Relaxed point defects in SbIn2Hf3Pt3 (Imm2)

Each is one defect in a periodic cell, named by the atoms that it adds and removes. Nearby atoms may have rearranged, and its site needn't be the most stable one. Unless it was free, the lattice is the bulk crystal's, which may come from another functional.

One In vacancy (Hf18In11Pt18Sb6), relaxed in r2SCAN:
53
Lattice="6.6595 -6.7971 -3.1958 6.6595 6.7971 3.1958 4.4397 0 12.7831" pbc="T T T"
Pt 6.661 -4.536 -1.681
Hf 6.664 -2.335 -0.134
In 8.838 -4.561 -0.014
Hf 11.023 -2.313 -0.018
Pt 8.834 -2.253 1.569
Pt 4.49 -2.25 1.568
Pt 4.418 2.276 1.564
Pt 8.904 2.269 1.571
In 6.659 2.271 3.132
Hf 8.885 -4.477 3.15
In 11.098 -2.252 3.19
Hf 4.418 0.022 3.177
Hf 8.902 0.018 3.18
Hf 13.32 -0.017 3.162
In 11.146 2.236 3.185
Hf 8.956 4.479 3.186
Sb 6.656 6.779 3.192
Pt 11.107 -4.569 4.714
Pt 6.658 4.525 4.735
Pt 2.226 0.007 4.788
Pt 6.659 -0.009 4.759
Pt 11.097 0.004 4.789
Hf 6.658 -2.301 6.345
Hf 11.108 -2.335 6.314
Hf 6.659 2.276 6.277
Hf 11.096 2.322 6.343
In 8.903 -4.536 6.365
Sb 4.424 -0.033 6.39
Sb 8.895 -0.033 6.384
Sb 13.321 0.003 6.356
In 8.882 4.549 6.385
Pt 8.87 -2.264 7.928
Pt 13.325 -2.244 7.914
Pt 8.873 2.233 7.902
Pt 13.32 2.271 7.933
Hf 8.876 -4.47 9.521
In 11.106 -2.237 9.538
Hf 13.319 0.042 9.523
Hf 8.876 4.465 9.511
In 6.661 -2.244 9.589
Hf 4.442 -0.013 9.592
Hf 8.882 -0.008 9.569
In 6.664 2.236 9.554
In 11.075 2.276 9.558
Pt 11.107 4.54 11.138
Pt 6.677 -0.004 11.208
Pt 11.11 0.016 11.155
Pt 15.516 0.003 11.19
Hf 6.662 2.336 12.709
Hf 11.105 2.339 12.721
Sb 8.919 0.034 12.789
Sb 13.289 0.029 12.788
In 8.876 4.558 12.772
